Relaxed structures from a DFT study of an adlayer of iPr-amd on Ni(111)

They can include metastable forms and reference structures, such as a clean host or a free molecule. Learned potentials proposed many of the starting structures, and made any amorphous part.

A slab (C24H51N6Ni100, net moment 62.5 μB), relaxed in rev-vdW-DF2 with the first 50 atoms held:
181
Lattice="12.3637 0 0 -6.1818 10.7072 0 0 0 27.5" pbc="T T F"
Ni 0 0 6
Ni 2.473 0 6
Ni 4.946 0 6
Ni 7.418 0 6
Ni 9.891 0 6
Ni -1.236 2.141 6
Ni 1.236 2.141 6
Ni 3.709 2.141 6
Ni 6.182 2.141 6
Ni 8.655 2.141 6
Ni -2.473 4.283 6
Ni 0 4.283 6
Ni 2.473 4.283 6
Ni 4.946 4.283 6
Ni 7.418 4.283 6
Ni -3.709 6.424 6
Ni -1.236 6.424 6
Ni 1.236 6.424 6
Ni 3.709 6.424 6
Ni 6.182 6.424 6
Ni -4.946 8.566 6
Ni -2.473 8.566 6
Ni 0 8.566 6
Ni 2.473 8.566 6
Ni 4.946 8.566 6
Ni 0 1.428 8.019
Ni 2.473 1.428 8.019
Ni 4.946 1.428 8.019
Ni 7.418 1.428 8.019
Ni 9.891 1.428 8.019
Ni -1.236 3.569 8.019
Ni 1.236 3.569 8.019
Ni 3.709 3.569 8.019
Ni 6.182 3.569 8.019
Ni 8.655 3.569 8.019
Ni -2.473 5.71 8.019
Ni 0 5.71 8.019
Ni 2.473 5.71 8.019
Ni 4.946 5.71 8.019
Ni 7.418 5.71 8.019
Ni -3.709 7.852 8.019
Ni -1.236 7.852 8.019
Ni 1.236 7.852 8.019
Ni 3.709 7.852 8.019
Ni 6.182 7.852 8.019
Ni -4.946 9.993 8.019
Ni -2.473 9.993 8.019
Ni 0 9.993 8.019
Ni 2.473 9.993 8.019
Ni 4.946 9.993 8.019
Ni 6.174 0.724 9.995
Ni 8.65 0.706 9.987
Ni 11.156 0.701 10.037
Ni 0.03 2.837 10.049
Ni 9.91 2.842 9.987
Ni 7.424 2.88 10.032
Ni -1.218 5.009 9.993
Ni 1.25 4.996 10.007
Ni 3.732 4.981 10.037
Ni 8.652 5.006 10.017
Ni 2.47 7.136 9.993
Ni 4.959 7.142 10.014
Ni -0.011 7.166 10.039
Ni -1.255 9.269 10.03
Ni 1.197 9.269 10.036
Ni 3.699 9.276 9.994
Ni 3.696 0.717 10.051
Ni 2.451 2.832 10.071
Ni 4.94 2.883 10.061
Ni 6.195 4.991 10.057
Ni -2.506 7.145 10.077
Ni 7.41 7.142 10.057
Ni -3.719 9.3 10.055
Ni 6.186 9.315 10.07
Ni 1.242 0.712 10.224
Ni -2.389 4.252 11.914
Ni 5.014 0.017 12.013
Ni 7.435 0.01 11.97
Ni -1.231 2.139 11.981
Ni 6.2 2.139 11.976
Ni 8.684 2.091 11.958
Ni 3.727 2.183 12.02
Ni 0.031 4.291 11.99
Ni 2.488 4.293 11.999
Ni -1.221 6.418 11.992
Ni 1.227 6.419 11.98
Ni 3.655 6.449 11.959
Ni 2.453 8.566 11.975
Ni 4.891 8.575 11.982
Ni 7.351 8.575 12.022
Ni 3.684 10.695 11.961
Ni 7.529 4.189 12.149
Ni 6.127 6.448 12.051
Ni 8.654 6.366 12.125
Ni -2.535 8.537 12.078
Ni 4.991 4.33 12.235
Ni -0.012 8.563 12.219
Ni -3.651 10.702 12.237
Ni 12.28 0.032 12.354
Ni 1.23 2.151 12.363
N 5.873 5.474 13.696
N -2.72 9.717 13.657
N 8.257 5.222 13.769
H 7.857 7.641 13.814
C -1.344 10.107 13.902
C 7.011 4.705 14.042
H -2.077 5.296 14.047
N -0.46 9.037 14.009
H 9.346 2.765 14.074
H 3.158 5.967 14.1
H 2.318 8.497 14.132
H 9.024 0.372 14.15
H 6.996 9.213 14.181
H 4.553 9.381 14.244
N 11.876 0.368 14.284
N 0.924 2.213 14.302
H 2.278 3.72 14.255
H 6.085 1.064 14.407
H 0.155 4.848 14.448
H 4.343 1.407 14.479
C 9.439 4.879 14.629
H 1.272 7.124 14.571
H 5.207 7.257 14.558
C -4.648 8.461 14.551
C 5.11 0.656 14.709
H 7.292 2.658 14.661
C 5.194 6.192 14.848
C 0.078 1.393 14.938
H -1.549 3.253 14.906
C 9.731 3.407 14.885
C 1.634 8.105 14.91
C -3.336 9.12 14.879
C 1.591 3.323 15.025
C 6.803 3.568 15.026
C 3.771 5.722 14.988
C 4.688 10.213 14.964
C 9.503 0.163 15.128
H 5.73 3.364 15.108
H 3.787 4.634 15.097
H -2.615 8.355 15.214
C 0.459 9.022 15.153
C 0.671 4.504 15.363
H 7.279 7.99 15.438
H 0.828 10.042 15.351
H 2.069 0.285 15.604
H 9.555 1.102 15.683
H 1.276 5.34 15.737
H 2.671 10.197 15.694
H 5.144 0.496 15.801
H 9.308 3.069 15.842
H -3.193 6.685 15.846
H 2.214 7.975 15.836
H 3.395 2.406 15.852
H 3.3 6.166 15.877
H 7.203 3.787 16.026
C -2.953 5.624 15.967
C -3.568 10.13 16.006
H -0.086 4.287 16.128
C 2.49 2.911 16.211
C 5.863 6.06 16.222
H 6.95 6.172 16.19
H -0.606 7.493 16.275
C 5.051 9.547 16.311
C -0.222 1.588 16.416
H -1.954 5.551 16.423
C -0.268 8.53 16.419
H 4.482 8.608 16.372
H 6.113 9.307 16.406
H -2.651 10.495 16.476
H 11.084 1.425 16.628
H 5.621 5.103 16.703
H 8.7 5.17 16.674
H -1.137 9.145 16.678
H 0.025 2.589 16.761
H 2.802 3.808 16.765
H -4.17 9.66 16.8
H 2.012 2.242 16.932
H 5.467 6.853 16.872
H 0.35 0.873 17.022
H 4.752 10.149 17.18
H 0.428 8.554 17.273

A slab (C32H68N8Ni100, net moment 64 μB), relaxed in rev-vdW-DF2 with the first 50 atoms held:
208
Lattice="12.3637 0 0 -6.1818 10.7072 0 0 0 27.5" pbc="T T F"
Ni 0 0 6
Ni 2.473 0 6
Ni 4.946 0 6
Ni 7.418 0 6
Ni 9.891 0 6
Ni -1.236 2.141 6
Ni 1.236 2.141 6
Ni 3.709 2.141 6
Ni 6.182 2.141 6
Ni 8.655 2.141 6
Ni -2.473 4.283 6
Ni 0 4.283 6
Ni 2.473 4.283 6
Ni 4.946 4.283 6
Ni 7.418 4.283 6
Ni -3.709 6.424 6
Ni -1.236 6.424 6
Ni 1.236 6.424 6
Ni 3.709 6.424 6
Ni 6.182 6.424 6
Ni -4.946 8.566 6
Ni -2.473 8.566 6
Ni 0 8.566 6
Ni 2.473 8.566 6
Ni 4.946 8.566 6
Ni 0 1.428 8.019
Ni 2.473 1.428 8.019
Ni 4.946 1.428 8.019
Ni 7.418 1.428 8.019
Ni 9.891 1.428 8.019
Ni -1.236 3.569 8.019
Ni 1.236 3.569 8.019
Ni 3.709 3.569 8.019
Ni 6.182 3.569 8.019
Ni 8.655 3.569 8.019
Ni -2.473 5.71 8.019
Ni 0 5.71 8.019
Ni 2.473 5.71 8.019
Ni 4.946 5.71 8.019
Ni 7.418 5.71 8.019
Ni -3.709 7.852 8.019
Ni -1.236 7.852 8.019
Ni 1.236 7.852 8.019
Ni 3.709 7.852 8.019
Ni 6.182 7.852 8.019
Ni -4.946 9.993 8.019
Ni -2.473 9.993 8.019
Ni 0 9.993 8.019
Ni 2.473 9.993 8.019
Ni 4.946 9.993 8.019
Ni 1.227 0.696 10.04
Ni 3.697 0.699 10.002
Ni 8.679 0.721 10.04
Ni 11.165 0.731 10.009
Ni 0.001 2.85 10.008
Ni 4.955 2.848 10.049
Ni 2.466 2.856 10.005
Ni -1.254 4.99 10.018
Ni 1.234 5.004 9.994
Ni 6.159 4.992 10.027
Ni 8.642 4.983 10.019
Ni -2.492 7.122 10.025
Ni 0.008 7.143 9.996
Ni 7.406 7.134 10.046
Ni -3.701 9.253 10.049
Ni -1.257 9.26 10.033
Ni 1.25 9.308 10.036
Ni 3.734 9.287 10.016
Ni 6.181 0.718 10.062
Ni 7.41 2.82 10.065
Ni 9.863 2.872 10.127
Ni 3.704 5.029 10.064
Ni 2.498 7.15 10.065
Ni 4.918 7.135 10.075
Ni 6.19 9.303 10.069
Ni 10.12 0.008 11.948
Ni 3.655 2.105 11.948
Ni 1.22 2.093 12.015
Ni -1.198 2.16 12.012
Ni 7.368 4.236 11.963
Ni 0.005 4.27 11.965
Ni 2.429 4.268 11.975
Ni 4.892 4.309 12.039
Ni -1.155 6.423 11.959
Ni 1.262 6.417 11.978
Ni 6.119 6.418 12.018
Ni 8.546 6.371 12.039
Ni 0.029 8.575 11.959
Ni 2.528 8.565 12.014
Ni 5.011 8.57 12.035
Ni 7.397 8.565 12.045
Ni -3.755 10.676 11.998
Ni -1.27 10.685 11.973
Ni 7.456 0.037 12.061
Ni -2.5 8.474 12.137
Ni 8.671 2.096 12.183
Ni 6.108 2.153 12.225
Ni -2.467 4.343 12.163
Ni 3.647 6.442 12.633
Ni -5.863 10.553 13.177
H 3.998 3.622 13.553
H 10.132 0.353 13.727
N -3.069 5.626 13.679
H 1.94 9.125 13.688
N 8.147 0.927 13.83
H 4.568 0.04 13.939
H 7.59 4.488 13.95
N -2.305 7.843 13.946
H 3.689 8.817 14.002
H 1.523 2.075 14.079
H 0.653 5.9 14.141
H 0.153 7.873 14.149
N 6.168 2.034 14.209
H 5.474 4.493 14.233
H 0.172 9.64 14.223
H 1.86 4.629 14.311
C 9.254 0.127 14.412
H -1.049 2.141 14.357
C -2.321 6.588 14.357
C 2.806 9.347 14.362
H -3.273 10.206 14.435
H -0.155 3.645 14.504
C 4.62 3.841 14.472
H 5.497 8.681 14.532
H 9.508 3.057 14.613
C 8.385 4.891 14.624
N 3.477 6.576 14.613
C 7.109 1.236 14.665
C -2.21 10.193 14.7
H 5.465 6.259 14.83
C -0.167 8.742 14.753
C 1.361 5.441 14.865
C -1.681 8.789 14.888
N 0.745 0.392 15
H 4.239 1.836 14.996
C 0.975 1.861 15.04
C -0.313 2.67 14.982
C 5.082 2.539 15.072
H 3.939 4.405 15.109
H 7.484 6.79 15.184
C 8.964 3.683 15.328
H 2.545 8.886 15.329
C 2.348 6.441 15.376
C 4.712 6.82 15.401
C 5.28 8.217 15.512
H 4.072 0.032 15.648
H -1.393 5.123 15.598
C 7.713 5.809 15.621
C -1.616 6.189 15.627
H 10.92 0.371 15.701
H 8.125 3.102 15.727
H 0.771 5.021 15.678
H -0.672 6.724 15.738
H 0.366 8.67 15.706
C 9.838 0.511 15.781
H 2.403 3.274 15.845
H 6.789 5.327 15.944
H -1.989 8.478 15.896
C 7.039 0.611 16.041
H -0.751 2.829 15.981
H 6.247 8.14 16.012
H 9.652 1.549 16.064
H 4.637 8.873 16.108
H 1.417 10.388 16.072
C 1.91 2.348 16.157
H 9.608 3.939 16.179
H 6.003 0.369 16.285
C -5.195 10.495 16.253
H 2.687 1.605 16.38
N -4.412 9.48 16.373
H 8.313 5.955 16.529
H -2.212 6.401 16.527
N 2.205 7.156 16.468
C 5.35 2.805 16.571
H 3.299 10.563 16.587
H 6.3 3.334 16.735
H 7.439 1.268 16.824
C 4.669 6.27 16.847
H 4.552 3.458 16.941
H 4.048 5.373 16.957
H 1.375 2.568 17.09
H -0.291 1.306 17.22
H 5.333 1.914 17.204
H 5.684 6.025 17.187
H -3.555 7.915 17.354
C 0.238 0.38 17.452
H 0.017 5.301 17.517
H 4.27 7.025 17.534
H -0.324 7.918 17.623
H 1.67 4.662 17.736
C 1.591 6.85 17.746
C -4.033 8.867 17.652
H -2.087 9.873 17.664
H 5.665 10.356 17.775
C 0.979 5.466 18.023
H 1.076 8.949 18.029
C 0.623 7.958 18.183
H 6.364 8.031 18.189
H 0.91 0.565 18.299
C -2.931 9.689 18.344
H 2.437 6.912 18.471
C 7.25 8.456 18.675
H -3.309 10.663 18.689
H 0.796 5.376 19.106
H -2.547 9.144 19.221
H 7.674 7.678 19.331
H 0.382 7.853 19.252
H 6.929 9.285 19.319

A slab (C32H68N8Ni100, net moment 63.9 μB), relaxed in rev-vdW-DF2 with the first 50 atoms held:
208
Lattice="12.3637 0 0 -6.1818 10.7072 0 0 0 27.5" pbc="T T F"
Ni 0 0 6
Ni 2.473 0 6
Ni 4.946 0 6
Ni 7.418 0 6
Ni 9.891 0 6
Ni -1.236 2.141 6
Ni 1.236 2.141 6
Ni 3.709 2.141 6
Ni 6.182 2.141 6
Ni 8.655 2.141 6
Ni -2.473 4.283 6
Ni 0 4.283 6
Ni 2.473 4.283 6
Ni 4.946 4.283 6
Ni 7.418 4.283 6
Ni -3.709 6.424 6
Ni -1.236 6.424 6
Ni 1.236 6.424 6
Ni 3.709 6.424 6
Ni 6.182 6.424 6
Ni -4.946 8.566 6
Ni -2.473 8.566 6
Ni 0 8.566 6
Ni 2.473 8.566 6
Ni 4.946 8.566 6
Ni 0 1.428 8.019
Ni 2.473 1.428 8.019
Ni 4.946 1.428 8.019
Ni 7.418 1.428 8.019
Ni 9.891 1.428 8.019
Ni -1.236 3.569 8.019
Ni 1.236 3.569 8.019
Ni 3.709 3.569 8.019
Ni 6.182 3.569 8.019
Ni 8.655 3.569 8.019
Ni -2.473 5.71 8.019
Ni 0 5.71 8.019
Ni 2.473 5.71 8.019
Ni 4.946 5.71 8.019
Ni 7.418 5.71 8.019
Ni -3.709 7.852 8.019
Ni -1.236 7.852 8.019
Ni 1.236 7.852 8.019
Ni 3.709 7.852 8.019
Ni 6.182 7.852 8.019
Ni -4.946 9.993 8.019
Ni -2.473 9.993 8.019
Ni 0 9.993 8.019
Ni 2.473 9.993 8.019
Ni 4.946 9.993 8.019
Ni 1.23 0.69 10.032
Ni 3.709 0.697 10.016
Ni 11.157 0.718 10.045
Ni 0.001 2.849 10.013
Ni 2.466 2.846 10.019
Ni 7.395 2.825 10.036
Ni 1.231 4.998 9.995
Ni 6.159 5.003 10.004
Ni 8.641 4.983 10.004
Ni -2.479 7.119 10.041
Ni -0.005 7.138 10.03
Ni 2.494 7.139 10.043
Ni 7.408 7.138 10.017
Ni -3.686 9.261 10.035
Ni -1.243 9.264 10.036
Ni 3.731 9.296 10.018
Ni 6.193 9.3 10.027
Ni 6.196 0.712 10.1
Ni 8.665 0.711 10.053
Ni 4.955 2.838 10.062
Ni 9.886 2.875 10.061
Ni -1.248 5.021 10.059
Ni 3.696 5.024 10.073
Ni 4.909 7.146 10.051
Ni 1.252 9.311 10.052
Ni 7.326 4.226 11.95
Ni 10.008 0.026 12.008
Ni 1.18 2.047 12.01
Ni 3.659 2.097 11.986
Ni -1.238 2.16 12.013
Ni 8.664 2.155 12.012
Ni 2.429 4.224 11.993
Ni -0.012 4.257 11.964
Ni 4.897 4.265 12.01
Ni 1.274 6.426 11.956
Ni 6.105 6.407 11.968
Ni 8.516 6.359 12.003
Ni 2.544 8.545 11.989
Ni -4.947 8.586 11.977
Ni 0.073 8.603 11.973
Ni 5.009 8.649 11.995
Ni -3.77 10.673 12.015
Ni -1.264 10.681 11.996
Ni 9.85 4.315 12.128
Ni -2.522 8.488 12.103
Ni 7.502 0.038 12.227
Ni -1.134 6.456 12.19
Ni 6.136 2.135 12.279
Ni 3.677 6.346 12.509
Ni -5.758 10.371 13.377
N -3.149 5.466 13.577
H 6.516 6.838 13.692
N -1.987 7.556 13.724
H 1.057 5.387 13.819
H 2.325 4.098 13.916
H 5.3 8.214 13.876
H 9.786 0.182 14.042
H 3.461 1.782 14.023
C -2.04 6.208 14.016
H 2.536 8.55 13.957
H 0.412 9.113 14.037
H -1.452 10.416 14.035
N 7.766 0.428 14.133
N 6.124 2.048 14.232
H 7.373 4.731 14.154
H 5.011 3.758 14.292
H 11.141 1.593 14.432
H 9.077 2.868 14.368
C 5.881 7.43 14.405
H -0.327 3.096 14.526
C 1.734 4.833 14.511
N 3.721 6.22 14.474
H -3.077 9.807 14.564
H 1.44 1.707 14.694
C 8.349 4.895 14.665
C 6.876 1.138 14.846
H 0.584 7.502 14.764
C -1.44 8.388 14.823
C -2.001 9.79 14.772
C 2.796 10.583 14.769
C 5.12 2.868 14.948
C 0.063 8.457 14.858
C 2.906 9.081 14.858
C 3.769 2.198 15.005
H 6.628 7.963 15.009
H 3.966 8.847 14.958
C -0.577 2.19 15.094
H -1.175 4.591 15.086
C 8.812 3.553 15.191
H 1.095 4.265 15.189
C -1.265 5.67 15.186
C 2.656 5.77 15.228
H -0.266 6.091 15.243
C 4.97 6.531 15.213
H 3.03 2.936 15.32
H 5.503 5.567 15.267
N -5.616 10.654 15.292
C 0.691 1.433 15.458
H 8.272 6.913 15.55
H 3.744 1.375 15.729
H 2.393 8.647 15.725
H 7.999 3.103 15.764
C 8.148 5.861 15.837
H -1.819 7.933 15.753
H 0.382 8.922 15.797
H -1.846 10.246 15.757
H 9.665 3.663 15.867
H -1.15 2.467 15.988
H 10.535 0.196 16.134
C 9.46 0.4 16.125
H -1.754 5.89 16.146
H 7.141 5.745 16.248
C 6.682 0.84 16.323
H 9.31 1.469 16.282
C 5.397 3.422 16.364
H 6.404 3.828 16.504
H 4.682 4.24 16.526
N 2.457 6.158 16.455
N -4.329 9.094 16.514
C -5.284 9.963 16.478
H 5.614 0.835 16.556
H 1.597 2.984 16.643
H 0.892 10.56 16.57
H 8.835 5.633 16.663
C 4.933 7.067 16.662
C 1.233 1.964 16.796
H 4.247 7.907 16.794
H 0.762 4.916 16.942
H 5.95 7.41 16.887
H 7.164 1.569 16.986
H 2.843 10.554 16.97
H 2.076 1.374 17.182
H 5.206 2.69 17.158
H 0.083 7.298 17.271
C 1.494 5.623 17.389
H 4.651 6.3 17.39
H -3.012 7.801 17.389
H 11.723 0.401 17.561
H 0.463 2.031 17.575
C 6.217 10.266 17.703
C -3.74 8.549 17.752
H -2.223 10.124 17.753
H 5.596 9.381 17.899
C 0.694 6.774 18.017
H 2.867 4.065 18.097
H 7.2 6.97 18.328
C 2.247 4.877 18.504
H 1.386 7.504 18.465
C -2.895 9.622 18.462
H -5.54 10.458 18.597
H 0.025 6.395 18.806
C 7.775 7.783 18.786
H -3.516 10.391 18.945
H 2.91 5.576 19.037
H 1.541 4.442 19.23
H -2.275 9.153 19.243
H 7.083 8.423 19.347
H -3.899 7.327 19.514

A slab (C32H68N8Ni100, net moment 63.9 μB), relaxed in rev-vdW-DF2 with the first 50 atoms held:
208
Lattice="12.3637 0 0 -6.1818 10.7072 0 0 0 27.5" pbc="T T F"
Ni 0 0 6
Ni 2.473 0 6
Ni 4.946 0 6
Ni 7.418 0 6
Ni 9.891 0 6
Ni -1.236 2.141 6
Ni 1.236 2.141 6
Ni 3.709 2.141 6
Ni 6.182 2.141 6
Ni 8.655 2.141 6
Ni -2.473 4.283 6
Ni 0 4.283 6
Ni 2.473 4.283 6
Ni 4.946 4.283 6
Ni 7.418 4.283 6
Ni -3.709 6.424 6
Ni -1.236 6.424 6
Ni 1.236 6.424 6
Ni 3.709 6.424 6
Ni 6.182 6.424 6
Ni -4.946 8.566 6
Ni -2.473 8.566 6
Ni 0 8.566 6
Ni 2.473 8.566 6
Ni 4.946 8.566 6
Ni 0 1.428 8.019
Ni 2.473 1.428 8.019
Ni 4.946 1.428 8.019
Ni 7.418 1.428 8.019
Ni 9.891 1.428 8.019
Ni -1.236 3.569 8.019
Ni 1.236 3.569 8.019
Ni 3.709 3.569 8.019
Ni 6.182 3.569 8.019
Ni 8.655 3.569 8.019
Ni -2.473 5.71 8.019
Ni 0 5.71 8.019
Ni 2.473 5.71 8.019
Ni 4.946 5.71 8.019
Ni 7.418 5.71 8.019
Ni -3.709 7.852 8.019
Ni -1.236 7.852 8.019
Ni 1.236 7.852 8.019
Ni 3.709 7.852 8.019
Ni 6.182 7.852 8.019
Ni -4.946 9.993 8.019
Ni -2.473 9.993 8.019
Ni 0 9.993 8.019
Ni 2.473 9.993 8.019
Ni 4.946 9.993 8.019
Ni 3.703 0.704 10.024
Ni 8.655 0.724 10.035
Ni 11.154 0.716 10.036
Ni -0.003 2.835 10.036
Ni 4.944 2.846 10.044
Ni 2.457 2.854 10.028
Ni -1.246 4.992 10.028
Ni 1.227 4.995 10.005
Ni 6.175 4.989 10.001
Ni 8.653 4.98 10.011
Ni -2.475 7.134 10.014
Ni 0.014 7.147 9.994
Ni 2.501 7.134 10.04
Ni 4.93 7.133 10.045
Ni 7.416 7.142 10.024
Ni -1.254 9.27 10.042
Ni 3.72 9.284 9.997
Ni 6.19 9.301 10.033
Ni 1.226 0.698 10.06
Ni 6.175 0.722 10.075
Ni 7.415 2.826 10.061
Ni 9.874 2.852 10.133
Ni 3.696 5.024 10.062
Ni -3.695 9.274 10.056
Ni 1.235 9.312 10.05
Ni 3.773 10.706 11.928
Ni 3.652 2.133 11.985
Ni 0.008 4.25 11.985
Ni 2.449 4.267 12.01
Ni 4.905 4.31 11.994
Ni 7.369 4.251 11.969
Ni -1.14 6.429 12.006
Ni 1.276 6.418 11.965
Ni 6.161 6.402 11.978
Ni 8.576 6.401 11.999
Ni 2.481 8.544 11.977
Ni -4.949 8.587 11.989
Ni 0.033 8.567 11.984
Ni 4.967 8.56 11.961
Ni -3.764 10.7 12.047
Ni -1.269 10.703 12.02
Ni 7.441 0.031 12.125
Ni -1.208 2.128 12.06
Ni 1.212 2.107 12.087
Ni 9.866 4.304 12.144
Ni -2.507 8.521 12.143
Ni 8.669 2.088 12.208
Ni 6.11 2.194 12.172
Ni 3.733 6.423 12.46
N -2.923 5.621 13.516
H 4.583 8.955 13.595
N -1.979 7.808 13.832
H -1.986 10.533 13.847
H 3.628 10.631 13.838
Ni 0.98 0.494 13.851
N 8.007 0.899 13.922
H 1.589 5.349 13.947
C -1.801 6.44 13.878
H 1.979 8.797 14.028
H 6.411 8.86 14.003
H -0.257 9.926 14.008
N 6.172 2.272 14.1
H 4.763 3.745 14.065
H 7.593 4.998 14.18
H 2.819 4.206 14.436
H -0.574 4.792 14.378
N 3.948 6.603 14.389
H 6.001 6.656 14.406
C 5.374 8.684 14.357
H 3.421 1.757 14.497
C -1.235 10.04 14.513
C 9.005 0.034 14.608
C 7.057 1.505 14.702
H 9.26 3.197 14.652
C 8.566 5.232 14.661
C 5.158 3.05 14.842
C 2.189 5.018 14.819
C -0.788 5.795 14.774
H 0.134 6.377 14.783
C 5.186 7.26 14.871
C 2.29 9.361 14.935
C -1.751 8.708 14.981
H 5.189 9.438 15.133
H 8.06 7.296 15.158
C 3.966 2.244 15.324
H -0.912 2.753 15.256
C 3.023 6.162 15.307
H 1.475 2.572 15.394
C 9.043 3.99 15.382
H -2.768 8.899 15.386
H -1.114 10.706 15.365
H 3.019 8.755 15.483
H 1.499 4.634 15.575
H 6.443 4.626 15.619
C 8.396 6.372 15.645
H 1.406 9.428 15.576
H 10.807 0.462 15.716
N 0.87 0.654 15.734
C 9.727 0.621 15.825
H 3.292 2.942 15.819
H -1.133 5.674 15.812
H 9.579 1.696 15.911
H 0.147 8.029 15.864
C 5.636 3.977 15.956
H 9.936 4.189 15.981
H 4.203 1.476 16.069
H 8.26 3.654 16.072
C 6.992 1.275 16.201
C 0.911 2.077 16.196
C -0.42 2.804 16.237
H 4.788 4.624 16.206
H -3.02 6.577 16.159
C -0.88 8.264 16.16
H 7.678 6.084 16.422
C 5.476 7.362 16.373
H 7.272 0.253 16.463
H -0.231 3.859 16.483
N 2.897 6.728 16.474
H 6.466 7.824 16.451
H 5.983 1.448 16.575
H -1.277 7.411 16.72
H 9.409 0.144 16.765
H 7.664 1.943 16.752
C -5.145 10.482 16.822
H 5.941 3.469 16.881
H 5.484 6.403 16.902
H 4.745 8.007 16.868
H -0.843 9.109 16.864
N -4.157 9.659 16.857
H -1.101 2.418 17.006
H 1.322 5.54 17.332
C 1.651 2.329 17.519
H 2.546 1.705 17.632
H 1.962 3.379 17.551
C 2.175 6.203 17.609
H -3.074 8.121 17.645
H 11.683 0.726 17.793
H 0.951 8.007 17.833
C 6.191 10.602 17.945
H 3.601 4.567 17.989
H 5.594 9.679 17.973
C -3.727 8.908 18.05
H -2.089 10.34 18.253
H 1.002 2.17 18.392
C 1.618 7.375 18.429
H 6.921 7.564 18.424
C 3.136 5.411 18.516
H 2.452 8.002 18.782
H 0.491 0.012 18.923
H 3.941 6.077 18.861
C -2.828 9.831 18.889
C -4.709 8.16 18.978
H 1.061 7.009 19.306
H 2.606 5.019 19.399
H -3.423 10.603 19.4
H -4.116 7.464 19.593
H 7.115 8.821 19.668
H -2.29 9.251 19.655
